Relaxed surfaces of Cs2TlF6 (Fm-3m)

Miller indices refer to the conventional cell with roughly a = 9.4 Å. A slab's termination, or an adsorbate's site, needn't be the most stable one. Unless it was free, the lattice is the bulk crystal's, which may come from another functional.

A (111) slab (4 Cs, 12 F and 2 Tl atoms, net moment 2 μB), relaxed in r2SCAN:
18
Lattice="6.4834 0 0 -3.2417 5.6148 0 0 0 24.3205" pbc="T T F"
F 0 1.787 8.342
Cs 3.242 1.872 8.315
F -1.694 4.721 8.342
F 1.694 4.721 8.342
Tl 0 0 9.457
F 1.491 0.861 10.695
F 4.993 0.861 10.695
F 3.242 3.894 10.695
Cs 0 3.743 10.879
Cs 0 0 13.441
F -1.491 2.883 13.625
F 1.491 2.883 13.625
F 0 5.464 13.625
Tl 0 3.743 14.863
Cs 3.242 1.872 16.006
F 0 1.957 15.979
F -1.547 4.636 15.979
F 1.547 4.636 15.979
